Relaxed point defects in Ba4HfSb4 (P-43n)

Each is one defect in a periodic cell, named by the atoms that it adds and removes. Nearby atoms may have rearranged, and its site needn't be the most stable one. Unless it was free, the lattice is the bulk crystal's, which may come from another functional.

Hf in place of one Sb atom (Ba32Hf9Sb31, charge +7), relaxed in r2SCAN+rVV10:
72
Lattice="14.3873 0 0 0 14.3873 0 0 0 14.3873" pbc="T T T"
Hf 0.084 0.195 0.204
Sb 2.059 4.485 0.56
Ba 9.349 1.872 1.478
Ba 5.186 12.377 1.526
Ba 13.028 5.035 1.646
Sb 9.381 5.435 1.592
Sb 12.32 8.775 1.621
Sb 1.726 12.971 1.745
Sb 4.655 8.434 1.781
Sb 12.867 1.601 1.891
Ba 1.267 9.667 1.889
Ba 6.016 5.115 2.005
Ba 8.408 9.061 2.102
Ba 12.244 12.357 2.143
Sb 5.746 1.65 2.211
Sb 8.765 12.596 2.178
Ba 2.329 1.875 2.674
Ba 2.238 6.134 3.416
Hf 7.31 14.356 3.737
Ba 9.67 5.053 5.098
Ba 12.151 8.681 5.127
Sb 9.107 1.535 5.211
Ba 4.972 9.415 5.203
Sb 5.542 12.88 5.27
Ba 2.064 13.223 5.347
Ba 12.586 1.448 5.351
Sb 13.533 5.419 5.547
Sb 4.848 5.724 5.636
Sb 8.614 8.591 5.574
Sb 12.906 12.304 5.592
Sb 1.491 8.675 5.727
Ba 9.226 12.172 5.896
Ba 5.667 2.21 5.997
Sb 2.214 2.792 6.148
Hf 2.097 5.92 6.58
Hf 6.937 7.049 7.11
Hf 0.016 10.65 7.2
Hf 0.185 3.884 7.545
Sb 8.486 5.327 8.587
Ba 9.201 1.922 8.723
Ba 5.295 12.22 8.696
Sb 5.482 8.626 8.821
Sb 12.688 9.274 8.825
Sb 1.685 12.198 8.811
Sb 12.916 2.304 9.018
Ba 11.859 5.906 9.075
Ba 4.984 4.893 9.318
Ba 9.101 9.245 9.303
Ba 12.427 13.006 9.335
Sb 5.476 1.487 9.399
Ba 2.073 8.718 9.38
Sb 8.869 12.744 9.375
Ba 2.021 1.168 9.595
Hf 7.167 14.322 10.936
Ba 1.097 5.308 11.611
Ba 8.557 5.169 12.217
Sb 8.729 1.645 12.428
Ba 5.696 9.144 12.354
Ba 12.842 9.426 12.381
Ba 12.164 2.197 12.48
Sb 12.239 5.736 12.544
Ba 2.133 12.166 12.453
Sb 5.569 12.678 12.468
Sb 5.141 5.547 12.639
Sb 1.858 8.701 12.803
Sb 9.121 8.852 12.829
Sb 13.017 13.054 12.819
Sb 1.507 2.217 13.147
Ba 9.348 12.408 13.083
Ba 5.084 1.983 13.174
Hf 3.414 6.906 14.193
Hf 10.734 7.221 14.351

Hf in place of one Sb atom (Ba32Hf9Sb31, charge -1, atomic moments summing to 1.4 μB), loosely relaxed in r2SCAN+rVV10:
72
Lattice="14.3873 0 0 0 14.3873 0 0 0 14.3873" pbc="T T T"
Hf 0.029 0.002 0.056
Ba 9.322 1.983 1.43
Sb 1.934 5.521 1.38
Ba 5.097 12.423 1.439
Sb 9.194 5.55 1.564
Sb 5.021 8.841 1.621
Sb 12.274 8.83 1.641
Sb 1.625 12.8 1.648
Sb 12.827 1.586 1.689
Ba 1.337 9.334 1.831
Ba 12.906 5.087 1.913
Sb 5.643 1.711 2.13
Ba 8.512 9.154 2.067
Sb 8.761 12.707 2.095
Ba 2.132 2.108 2.151
Ba 12.28 12.339 2.181
Ba 5.727 5.274 2.251
Hf 7.213 0.015 3.645
Ba 1.743 6.03 4.734
Ba 9.293 5.096 5.093
Ba 4.988 9.344 5.127
Ba 1.975 13.091 5.146
Ba 12.529 1.527 5.23
Sb 8.939 1.572 5.159
Ba 12.202 8.65 5.192
Sb 5.528 12.826 5.176
Sb 1.48 9.387 5.391
Sb 12.738 5.224 5.475
Sb 8.642 8.722 5.549
Sb 12.698 12.431 5.68
Sb 1.865 2.26 5.764
Ba 9.156 12.267 5.835
Ba 5.356 2.106 5.895
Sb 5.104 5.632 5.876
Hf 7.048 7.166 7.207
Hf 14.36 10.823 7.209
Hf 0.028 3.809 7.267
Hf 2.676 4.453 7.533
Ba 9.231 2.06 8.628
Ba 5.243 12.299 8.632
Sb 8.758 5.58 8.73
Sb 5.622 8.841 8.842
Sb 12.78 9.248 8.839
Sb 1.706 12.273 8.787
Sb 12.801 2.173 8.924
Ba 2.118 8.258 8.935
Ba 12.188 5.825 9.154
Sb 5.563 1.521 9.318
Ba 9.256 9.284 9.268
Sb 8.901 12.785 9.291
Ba 1.929 1.34 9.383
Ba 12.444 13.079 9.352
Ba 5.319 5.004 9.568
Hf 7.241 14.359 10.856
Ba 1.435 5.051 12.069
Ba 8.636 5.209 12.3
Ba 5.786 9.165 12.307
Ba 2.119 12.244 12.293
Sb 8.818 1.666 12.367
Ba 12.317 2.14 12.383
Ba 13.008 9.292 12.371
Sb 5.636 12.703 12.392
Sb 2.079 8.704 12.528
Sb 12.362 5.665 12.703
Sb 9.238 8.851 12.761
Sb 12.823 12.792 12.848
Sb 1.626 1.614 12.878
Sb 5.229 5.499 12.949
Ba 9.333 12.391 13.039
Ba 5.112 1.946 13.072
Hf 3.554 7.177 14.321
Hf 10.771 7.216 14.371

Hf in place of one Sb atom (Ba32Hf9Sb31, charge -3), loosely relaxed in r2SCAN+rVV10:
72
Lattice="14.3873 0 0 0 14.3873 0 0 0 14.3873" pbc="T T T"
Hf 0.02 14.375 0.072
Ba 9.314 1.981 1.444
Ba 5.098 12.423 1.437
Sb 9.206 5.542 1.54
Sb 1.997 5.581 1.504
Sb 12.288 8.824 1.62
Sb 5.09 8.86 1.586
Sb 12.803 1.59 1.666
Sb 1.619 12.808 1.694
Ba 12.941 5.102 1.896
Ba 1.357 9.32 1.896
Sb 5.62 1.694 2.093
Ba 5.762 5.255 2.116
Ba 8.547 9.16 2.104
Sb 8.759 12.715 2.101
Ba 2.111 2.133 2.22
Ba 12.28 12.34 2.174
Hf 7.192 0.024 3.641
Ba 1.885 5.881 4.931
Ba 9.246 5.11 5.076
Ba 5.047 9.314 5.101
Ba 12.436 1.511 5.213
Sb 8.896 1.588 5.166
Ba 12.261 8.642 5.178
Sb 5.532 12.833 5.184
Ba 1.998 13.148 5.188
Sb 12.697 5.22 5.353
Sb 1.545 9.306 5.452
Sb 5.424 5.687 5.617
Sb 8.762 8.814 5.603
Sb 12.76 12.432 5.654
Sb 1.988 2.309 5.844
Ba 9.202 12.302 5.847
Ba 5.362 2.177 5.904
Hf 14.228 3.609 7.078
Hf 7.15 7.188 7.184
Hf 14.382 10.801 7.195
Hf 2.067 4.545 8.04
Ba 9.196 2.077 8.639
Ba 5.253 12.295 8.622
Sb 8.79 5.58 8.75
Sb 5.604 8.825 8.786
Sb 12.774 9.255 8.814
Sb 1.707 12.238 8.824
Sb 12.699 2.049 8.906
Ba 12.332 5.777 9.097
Ba 2.114 8.427 9.05
Sb 5.554 1.528 9.333
Ba 5.122 5.04 9.297
Ba 9.288 9.265 9.269
Sb 8.889 12.767 9.309
Ba 12.434 13.026 9.34
Ba 1.867 1.285 9.367
Hf 7.236 14.361 10.862
Ba 1.462 5.054 12.179
Ba 8.599 5.212 12.247
Ba 5.794 9.164 12.264
Ba 13.019 9.259 12.347
Ba 2.126 12.272 12.316
Sb 8.816 1.655 12.394
Ba 12.318 2.114 12.371
Sb 5.641 12.698 12.404
Sb 2.075 8.767 12.624
Sb 12.339 5.641 12.668
Sb 5.168 5.543 12.802
Sb 9.228 8.861 12.767
Sb 12.839 12.759 12.848
Sb 1.62 1.592 12.896
Ba 5.084 1.991 13.006
Ba 9.34 12.397 13.043
Hf 3.585 7.199 14.331
Hf 10.773 7.207 14.349

Hf in place of one Sb atom (Ba32Hf9Sb31, charge +2, atomic moments summing to 1.8 μB), loosely relaxed in r2SCAN+rVV10:
72
Lattice="14.3873 0 0 0 14.3873 0 0 0 14.3873" pbc="T T T"
Hf 3.587 7.188 0.014
Ba 9.331 1.929 1.348
Ba 5.101 12.476 1.396
Sb 2.023 5.489 1.47
Sb 9.286 5.484 1.524
Sb 12.811 1.553 1.589
Sb 12.344 8.735 1.644
Sb 5.117 8.873 1.577
Sb 1.592 12.765 1.616
Ba 12.983 5.019 1.842
Ba 8.607 9.136 2.027
Ba 12.277 12.266 2.038
Sb 5.66 1.776 2.117
Ba 2.15 2.024 2.067
Ba 1.402 9.3 2.11
Sb 8.732 12.689 2.083
Ba 5.875 5.298 2.155
Hf 7.226 0.059 3.616
Ba 1.951 5.642 4.793
Ba 5.259 9.611 4.894
Ba 12.51 1.336 5.074
Sb 8.951 1.589 5.126
Ba 9.433 5.066 5.057
Ba 1.99 13.001 5.118
Ba 12.206 8.544 5.187
Sb 5.511 13.017 5.221
Sb 12.873 5.104 5.456
Sb 8.628 8.637 5.522
Sb 12.826 12.181 5.517
Sb 1.723 2.047 5.584
Sb 1.88 8.992 5.797
Ba 9.194 12.217 5.772
Ba 5.267 2.304 5.883
Hf 6.907 7.029 7.06
Hf 0.12 3.649 7.159
Hf 3.967 7.139 7.166
Hf 0.055 10.666 7.176
Sb 1.944 5.295 8.543
Ba 9.222 1.995 8.57
Sb 8.65 5.47 8.621
Ba 5.178 12.244 8.587
Sb 12.857 2.135 8.78
Sb 12.734 9.226 8.809
Sb 1.618 12.284 8.79
Sb 5.509 8.703 8.867
Ba 12.183 5.775 9.076
Sb 5.527 1.428 9.227
Ba 9.198 9.163 9.197
Sb 8.851 12.689 9.229
Ba 2.001 1.33 9.286
Ba 12.421 12.984 9.268
Ba 1.899 8.702 9.517
Ba 5.276 4.84 9.596
Hf 7.222 14.304 10.783
Ba 8.646 5.175 12.223
Sb 8.802 1.63 12.272
Ba 12.317 2.091 12.276
Ba 1.444 5.073 12.252
Ba 2.133 12.304 12.322
Sb 5.635 12.682 12.349
Ba 5.829 9.164 12.37
Ba 12.95 9.33 12.419
Sb 12.373 5.623 12.624
Sb 9.273 8.815 12.734
Sb 1.632 1.598 12.784
Sb 12.811 12.813 12.76
Sb 5.207 5.528 12.917
Sb 2 8.818 12.886
Ba 5.141 1.928 13.043
Ba 9.324 12.378 12.986
Hf 10.82 7.166 14.331
Hf 0.028 14.375 14.375

Hf in place of one Sb atom (Ba32Hf9Sb31, charge +4, atomic moments summing to 0.8 μB), relaxed in r2SCAN+rVV10:
72
Lattice="14.3873 0 0 0 14.3873 0 0 0 14.3873" pbc="T T T"
Hf 3.631 7.158 0.024
Hf 10.87 7.173 0.019
Hf 0.051 14.363 0.025
Ba 9.366 1.896 1.373
Sb 2.041 5.452 1.439
Ba 5.155 12.419 1.398
Sb 12.844 1.531 1.641
Sb 9.299 5.476 1.566
Sb 5.209 8.775 1.614
Sb 1.642 12.752 1.634
Sb 12.412 8.689 1.74
Ba 12.993 4.988 1.906
Ba 5.849 5.159 2.027
Sb 5.698 1.643 2.083
Ba 2.186 1.987 2.078
Ba 8.692 9.111 2.126
Ba 1.474 9.288 2.141
Ba 12.352 12.235 2.091
Sb 8.819 12.637 2.135
Hf 7.281 14.38 3.627
Ba 1.902 5.534 4.737
Ba 5.438 9.54 4.876
Ba 9.272 5.071 5.039
Ba 12.526 1.326 5.106
Ba 2.062 13.005 5.121
Sb 8.962 1.582 5.154
Sb 5.591 12.9 5.224
Ba 12.316 8.524 5.265
Sb 1.698 2.043 5.635
Sb 12.795 5.071 5.561
Sb 5.444 5.588 5.598
Sb 12.935 12.163 5.585
Ba 5.253 2.056 5.815
Sb 8.845 8.693 5.76
Sb 2 8.996 5.822
Ba 9.321 12.281 5.819
Hf 0.132 3.664 7.202
Hf 3.739 7.192 7.214
Hf 7.043 7.207 7.194
Hf 0.154 10.673 7.247
Ba 9.29 2.011 8.568
Sb 1.96 5.384 8.608
Ba 5.278 12.198 8.614
Sb 1.726 12.294 8.813
Sb 12.904 2.194 8.873
Sb 12.823 9.264 8.895
Sb 5.454 8.58 9.015
Sb 5.585 1.426 9.193
Ba 12.274 5.854 9.153
Ba 2.061 1.335 9.318
Sb 8.969 12.786 9.261
Ba 12.542 13.023 9.327
Ba 9.293 9.347 9.354
Ba 5.462 4.81 9.492
Ba 1.929 8.793 9.735
Hf 7.27 14.35 10.8
Sb 8.805 1.742 12.259
Ba 12.333 2.107 12.349
Ba 1.463 5.052 12.3
Sb 5.697 12.691 12.334
Ba 8.628 5.25 12.402
Ba 2.191 12.348 12.369
Ba 5.884 9.182 12.468
Ba 13 9.358 12.533
Sb 12.38 5.642 12.66
Sb 1.638 1.589 12.804
Sb 5.169 5.523 12.797
Sb 9.327 8.863 12.843
Sb 12.838 12.814 12.795
Ba 5.141 1.923 13.029
Sb 2.041 8.88 13.023
Ba 9.364 12.444 13.044

Hf in place of one Sb atom (Ba32Hf9Sb31, charge +6, atomic moments summing to 0.4 μB), relaxed in r2SCAN+rVV10:
72
Lattice="14.3873 0 0 0 14.3873 0 0 0 14.3873" pbc="T T T"
Hf 3.633 7.178 0.038
Hf 10.876 7.18 0.007
Hf 0.048 14.372 0.02
Ba 9.369 1.862 1.36
Sb 2.057 5.452 1.436
Ba 5.152 12.42 1.397
Sb 9.302 5.462 1.534
Sb 12.839 1.534 1.636
Sb 5.222 8.774 1.637
Sb 1.643 12.763 1.629
Sb 12.408 8.674 1.752
Ba 13.002 4.974 1.854
Ba 5.852 5.156 2.013
Sb 5.703 1.653 2.1
Ba 2.19 1.978 2.062
Ba 8.697 9.117 2.108
Ba 1.472 9.311 2.133
Ba 12.358 12.239 2.075
Sb 8.825 12.628 2.147
Hf 7.285 14.374 3.625
Ba 1.837 5.523 4.694
Ba 9.364 5.019 4.907
Ba 5.434 9.537 4.899
Ba 12.528 1.303 5.082
Ba 2.066 13.022 5.107
Sb 8.958 1.581 5.157
Sb 5.597 12.885 5.218
Ba 12.363 8.525 5.258
Sb 12.784 5.067 5.544
Sb 1.722 2.057 5.641
Sb 5.383 5.674 5.647
Sb 12.936 12.146 5.576
Ba 5.262 2.038 5.801
Sb 8.888 8.608 5.832
Sb 1.972 8.965 5.834
Ba 9.326 12.283 5.807
Hf 0.107 3.64 7.177
Hf 7.127 7.127 7.223
Hf 3.592 7.164 7.244
Hf 0.145 10.686 7.254
Ba 9.308 1.929 8.566
Sb 1.887 5.398 8.634
Ba 5.28 12.248 8.602
Sb 1.742 12.295 8.8
Sb 12.886 2.195 8.853
Sb 5.435 8.548 8.892
Sb 12.821 9.288 8.912
Sb 5.585 1.438 9.184
Ba 12.438 5.881 9.165
Sb 8.977 12.818 9.244
Ba 2.041 1.328 9.318
Ba 12.558 13.046 9.341
Ba 9.366 9.452 9.404
Ba 5.297 4.759 9.558
Ba 1.885 8.844 9.784
Hf 7.269 14.36 10.8
Sb 8.804 1.747 12.249
Ba 12.336 2.104 12.341
Sb 5.705 12.679 12.316
Ba 1.45 5.051 12.353
Ba 2.193 12.38 12.376
Ba 8.632 5.223 12.464
Ba 5.882 9.182 12.472
Sb 12.37 5.65 12.639
Ba 13.011 9.38 12.573
Sb 1.635 1.603 12.799
Sb 5.179 5.545 12.809
Sb 9.314 8.862 12.84
Sb 12.835 12.823 12.792
Ba 5.136 1.903 13.047
Sb 2.062 8.914 13.043
Ba 9.367 12.458 13.055

Hf in place of one Sb atom (Ba32Hf9Sb31, charge -2, atomic moments summing to 1.5 μB), relaxed in r2SCAN+rVV10:
72
Lattice="14.3873 0 0 0 14.3873 0 0 0 14.3873" pbc="T T T"
Hf 0.015 14.373 0.07
Ba 9.308 1.98 1.427
Ba 5.086 12.433 1.428
Sb 9.217 5.543 1.536
Sb 2.012 5.59 1.535
Sb 12.298 8.816 1.633
Sb 5.085 8.874 1.576
Sb 12.802 1.584 1.666
Sb 1.61 12.806 1.685
Ba 12.955 5.093 1.905
Ba 1.375 9.321 1.891
Sb 5.622 1.695 2.083
Ba 5.757 5.262 2.126
Ba 8.542 9.162 2.091
Sb 8.766 12.722 2.098
Ba 2.111 2.142 2.211
Ba 12.286 12.322 2.163
Hf 7.19 0.023 3.634
Ba 1.895 5.901 5.022
Sb 8.898 1.59 5.146
Ba 9.258 5.115 5.073
Ba 5.041 9.309 5.098
Ba 12.449 1.49 5.185
Ba 12.254 8.615 5.198
Sb 5.525 12.828 5.171
Ba 1.977 13.138 5.181
Sb 12.704 5.189 5.38
Sb 1.543 9.353 5.425
Sb 5.467 5.674 5.635
Sb 8.755 8.819 5.575
Sb 12.727 12.399 5.652
Ba 9.174 12.304 5.847
Ba 5.312 2.174 5.89
Sb 1.91 2.298 5.857
Hf 14.212 3.639 7.194
Hf 7.175 7.205 7.182
Hf 0 10.802 7.194
Hf 2.118 4.48 8.093
Ba 9.168 2.093 8.621
Ba 5.24 12.302 8.625
Sb 8.832 5.611 8.745
Sb 5.621 8.83 8.785
Sb 12.79 9.24 8.821
Sb 1.702 12.246 8.811
Sb 12.649 2.006 8.877
Ba 2.11 8.288 8.972
Ba 12.345 5.789 9.126
Sb 5.546 1.542 9.316
Ba 5.195 5.089 9.349
Ba 9.295 9.272 9.275
Sb 8.875 12.776 9.305
Ba 12.414 13.007 9.338
Ba 1.857 1.309 9.381
Hf 7.224 14.373 10.848
Ba 1.477 5.039 12.125
Ba 8.61 5.213 12.245
Ba 12.32 2.121 12.334
Ba 5.797 9.172 12.262
Ba 2.123 12.271 12.296
Sb 8.812 1.662 12.376
Ba 13.026 9.282 12.361
Sb 5.635 12.707 12.391
Sb 2.079 8.76 12.615
Sb 12.353 5.651 12.686
Sb 5.193 5.542 12.84
Sb 9.247 8.877 12.778
Sb 12.823 12.773 12.844
Sb 1.612 1.597 12.908
Ba 5.082 1.995 12.996
Ba 9.321 12.418 13.033
Hf 3.579 7.198 14.333
Hf 10.785 7.211 14.357

Hf in place of one Ba atom (Ba31Hf9Sb32, charge +2), relaxed in r2SCAN+rVV10:
72
Lattice="14.3873 0 0 0 14.3873 0 0 0 14.3873" pbc="T T T"
Ba 9.343 1.903 1.377
Sb 1.927 5.518 1.387
Sb 9.359 5.454 1.428
Ba 5.178 12.396 1.375
Sb 5.122 8.806 1.469
Sb 1.694 12.908 1.482
Sb 12.302 8.803 1.599
Sb 12.859 1.58 1.676
Ba 1.375 9.347 1.91
Ba 5.859 5.196 2.041
Ba 8.641 9.105 2.021
Sb 8.815 12.679 2.027
Sb 5.656 1.668 2.063
Ba 12.969 5.051 2.085
Ba 12.356 12.368 2.06
Ba 2.161 2.103 2.291
Hf 7.248 14.371 3.582
Ba 2.084 5.817 4.953
Ba 5.109 9.295 5.037
Sb 8.936 1.561 5.113
Ba 9.354 5.08 5.085
Sb 5.555 12.799 5.101
Ba 2.009 13.077 5.105
Ba 12.508 1.475 5.212
Ba 12.273 8.625 5.187
Sb 5.545 5.577 5.511
Sb 8.753 8.729 5.541
Sb 1.583 9.261 5.458
Sb 12.784 12.385 5.569
Sb 12.924 5.226 5.707
Ba 5.324 2.074 5.839
Ba 9.211 12.255 5.783
Sb 1.778 2.217 5.886
Hf 7.139 7.141 7.153
Hf 0.018 10.807 7.163
Hf 0.083 3.739 7.467
Ba 9.135 2.082 8.598
Ba 5.216 12.245 8.555
Sb 5.532 8.735 8.728
Sb 12.699 2.128 8.821
Sb 8.693 5.553 8.796
Sb 12.768 9.286 8.789
Sb 1.676 12.274 8.816
Ba 2.033 8.457 9.043
Ba 4.913 4.991 9.142
Ba 9.248 9.297 9.177
Ba 12.406 13.06 9.247
Sb 5.473 1.536 9.291
Sb 8.847 12.798 9.257
Ba 12.167 5.884 9.363
Ba 1.908 1.316 9.559
Sb 1.39 5.024 9.633
Hf 7.161 14.358 10.802
Ba 5.834 9.097 12.191
Sb 8.735 1.666 12.332
Ba 12.248 2.309 12.326
Ba 8.247 5.188 12.279
Ba 12.939 9.471 12.319
Ba 2.1 11.961 12.319
Sb 5.566 12.635 12.293
Hf 1.462 5.211 12.549
Sb 4.739 5.339 12.629
Sb 1.861 8.424 12.592
Sb 9.356 8.698 12.655
Sb 12.925 13.011 12.727
Sb 13.007 5.755 12.863
Ba 9.358 12.399 12.949
Ba 4.975 1.83 13.028
Sb 1.464 2.319 12.986
Hf 0.122 0.224 14.334
Hf 3.552 7.14 14.308
Hf 10.97 7.111 14.269

Hf in place of one Ba atom (Ba31Hf9Sb32, charge +1, atomic moments summing to 0.6 μB), loosely relaxed in r2SCAN+rVV10:
72
Lattice="14.3873 0 0 0 14.3873 0 0 0 14.3873" pbc="T T T"
Ba 9.349 1.898 1.37
Sb 1.924 5.522 1.438
Sb 9.347 5.451 1.438
Ba 5.172 12.38 1.375
Sb 5.112 8.795 1.454
Sb 1.691 12.896 1.484
Sb 12.288 8.816 1.605
Sb 12.858 1.581 1.678
Ba 1.376 9.323 1.891
Ba 5.838 5.2 2.019
Ba 8.623 9.1 2.011
Sb 8.811 12.676 2.029
Sb 5.657 1.665 2.062
Ba 12.981 5.056 2.088
Ba 12.36 12.367 2.06
Ba 2.155 2.129 2.274
Hf 7.245 14.37 3.58
Ba 2.076 5.81 5.007
Ba 5.101 9.291 5.014
Sb 8.932 1.557 5.115
Ba 9.355 5.076 5.076
Sb 5.556 12.795 5.103
Ba 2.005 13.085 5.094
Ba 12.51 1.48 5.206
Ba 12.275 8.626 5.191
Sb 5.551 5.571 5.504
Sb 8.75 8.728 5.54
Sb 1.578 9.27 5.456
Sb 12.776 12.389 5.576
Sb 12.914 5.225 5.703
Ba 5.307 2.073 5.833
Ba 9.211 12.252 5.776
Sb 1.763 2.201 5.869
Hf 7.135 7.135 7.15
Hf 0.016 10.811 7.165
Hf 0.082 3.737 7.47
Ba 9.138 2.082 8.598
Ba 5.202 12.242 8.552
Sb 5.525 8.735 8.721
Sb 12.687 2.116 8.809
Sb 8.697 5.553 8.787
Sb 12.762 9.292 8.79
Sb 1.668 12.292 8.809
Ba 2.018 8.451 9.061
Ba 4.895 5.003 9.167
Ba 9.247 9.286 9.181
Sb 8.842 12.787 9.247
Sb 5.48 1.535 9.287
Ba 12.405 13.06 9.261
Ba 12.179 5.882 9.373
Ba 1.903 1.337 9.558
Sb 1.386 5.029 9.612
Hf 7.169 14.354 10.803
Ba 5.819 9.072 12.199
Sb 8.771 1.647 12.32
Ba 12.297 2.347 12.319
Ba 8.301 5.175 12.276
Ba 12.949 9.451 12.329
Ba 2.095 12.008 12.316
Sb 5.577 12.628 12.293
Hf 1.546 5.275 12.625
Sb 4.789 5.327 12.628
Sb 1.87 8.473 12.572
Sb 9.348 8.71 12.655
Sb 12.905 12.993 12.739
Sb 12.988 5.768 12.872
Ba 4.973 1.84 13.023
Sb 1.48 2.291 12.992
Ba 9.367 12.387 12.953
Hf 0.119 0.221 14.326
Hf 3.523 7.115 14.285
Hf 10.963 7.111 14.268

One interstitial Hf atom (Ba64Hf17Sb64, charge +3, atomic moments summing to 0.6 μB), relaxed in r2SCAN+rVV10:
145
Lattice="14.3873 14.3873 0 14.3873 0 -14.3873 0 14.3873 -14.3873" pbc="T T T"
Ba 16.406 16.472 -26.675
Ba 20.19 19.677 -26.672
Ba 22.961 23.589 -26.656
Ba 26.629 26.663 -26.644
Ba 16.293 13.013 -23.651
Ba 12.409 15.768 -23.683
Ba 19.463 23.697 -23.679
Ba 23.706 19.532 -23.649
Ba 16.487 20.205 -23.553
Ba 26.661 22.971 -23.544
Sb 16.075 16.459 -23.172
Sb 19.979 19.965 -23.185
Sb 23.156 23.175 -23.165
Sb 12.703 12.313 -23.143
Ba 19.596 16.495 -22.93
Ba 23.549 26.661 -22.949
Hf 14.388 10.771 -21.579
Hf 14.389 17.982 -21.582
Hf 21.548 21.581 -21.58
Ba 19.606 12.268 -20.199
Ba 9.164 16.481 -20.192
Ba 23.556 16.507 -20.199
Ba 19.611 26.681 -20.192
Sb 16.067 12.323 -20.018
Sb 12.705 16.455 -19.997
Sb 23.154 19.988 -19.993
Sb 19.978 23.192 -19.976
Sb 12.815 9.246 -19.902
Sb 15.957 19.521 -19.913
Ba 16.506 8.586 -19.618
Ba 12.286 20.194 -19.611
Ba 26.657 20.189 -19.618
Ba 16.489 22.968 -19.611
Ba 12.472 13.012 -19.514
Ba 16.358 15.775 -19.47
Sb 19.908 15.966 -19.545
Ba 19.457 19.474 -19.471
Ba 23.706 23.64 -19.52
Sb 8.851 12.822 -19.436
Hf 21.581 14.387 -18.009
Hf 7.194 14.387 -17.867
Ba 20.209 9.196 -16.501
Ba 16.529 12.279 -16.517
Sb 20.01 12.727 -16.467
Sb 23.152 16.048 -16.467
Ba 12.366 16.478 -16.491
Ba 26.634 16.495 -16.517
Ba 22.954 19.578 -16.502
Ba 8.586 19.662 -16.487
Ba 20.189 23.498 -16.486
Ba 16.41 26.685 -16.492
Ba 15.72 5.132 -16.373
Ba 13.055 9.254 -16.373
Ba 15.769 19.491 -16.364
Ba 13.006 23.67 -16.364
Sb 5.635 12.767 -16.175
Sb 8.756 16.007 -16.177
Sb 12.308 5.597 -16.068
Sb 16.467 8.789 -16.068
Sb 9.229 8.749 -16.024
Ba 9.601 12.124 -16.001
Sb 12.913 12.792 -16.011
Sb 16.024 16.009 -15.981
Ba 4.787 16.651 -16.001
Sb 19.51 19.902 -15.968
Sb 12.295 19.964 -16.035
Sb 16.481 23.198 -16.035
Ba 23.667 12.422 -15.765
Ba 19.496 16.353 -15.764
Hf 10.793 7.17 -14.394
Hf 17.982 7.218 -14.393
Hf 7.195 14.388 -14.449
Hf 14.476 14.391 -14.388
Hf 28.686 14.384 -14.388
Hf 10.793 21.603 -14.379
Hf 17.982 21.559 -14.38
Ba 19.494 12.424 -13.003
Ba 23.669 16.352 -13.004
Sb 12.758 1.614 -12.786
Sb 9.259 5.519 -12.801
Sb 5.165 8.749 -12.753
Sb 19.516 8.869 -12.8
Ba 4.792 12.129 -12.825
Sb 1.473 12.792 -12.76
Sb 16.018 12.773 -12.787
Sb 12.914 15.983 -12.76
Ba 9.595 16.646 -12.826
Sb 9.221 20.026 -12.754
Sb 16.477 5.571 -12.744
Sb 12.294 8.817 -12.743
Sb 16.461 19.989 -12.705
Sb 12.313 23.174 -12.704
Sb 8.705 12.803 -12.638
Sb 5.684 15.972 -12.638
Ba 13 5.096 -12.412
Ba 15.774 9.292 -12.412
Ba 13.052 19.52 -12.404
Ba 15.722 23.643 -12.404
Ba 8.584 9.098 -12.285
Ba 12.368 12.303 -12.286
Sb 23.149 12.729 -12.305
Sb 20.013 16.048 -12.303
Ba 16.534 16.5 -12.257
Ba 20.201 19.574 -12.268
Hf 7.194 14.387 -10.875
Hf 21.581 14.388 -10.757
Ba 9.313 5.077 -9.292
Ba 5.07 9.243 -9.262
Sb 5.543 12.825 -9.341
Ba 16.366 13.006 -9.296
Ba 12.482 15.761 -9.263
Sb 8.844 15.95 -9.341
Sb 8.868 1.577 -9.219
Ba 12.289 8.57 -9.166
Sb 19.909 12.81 -9.219
Ba 16.501 20.192 -9.157
Sb 12.815 5.122 -8.868
Sb 1.58 9.254 -8.873
Sb 15.961 9.266 -8.869
Sb 12.809 19.522 -8.873
Sb 5.619 5.599 -8.777
Sb 8.798 8.809 -8.797
Sb 12.7 12.315 -8.783
Sb 16.072 16.461 -8.758
Ba 19.614 16.5 -8.561
Ba 9.179 12.28 -8.543
Hf 7.227 7.193 -7.192
Hf 14.386 10.792 -7.195
Hf 14.387 18.003 -7.193
Sb 8.797 5.582 -5.588
Sb 5.622 8.787 -5.605
Sb 16.069 12.321 -5.611
Sb 12.709 16.452 -5.631
Sb 1.572 5.142 -5.515
Sb 12.818 9.255 -5.525
Sb 8.867 12.81 -5.159
Ba 5.07 5.135 -5.131
Ba 9.318 9.301 -5.084
Ba 12.416 13 -5.082
Ba 16.303 15.763 -5.126
Sb 5.536 1.566 -5.046
Sb 1.476 1.593 -1.624
Sb 5.159 5.638 -1.635
Sb 9.266 8.872 -1.582
Sb 12.751 12.765 -1.593
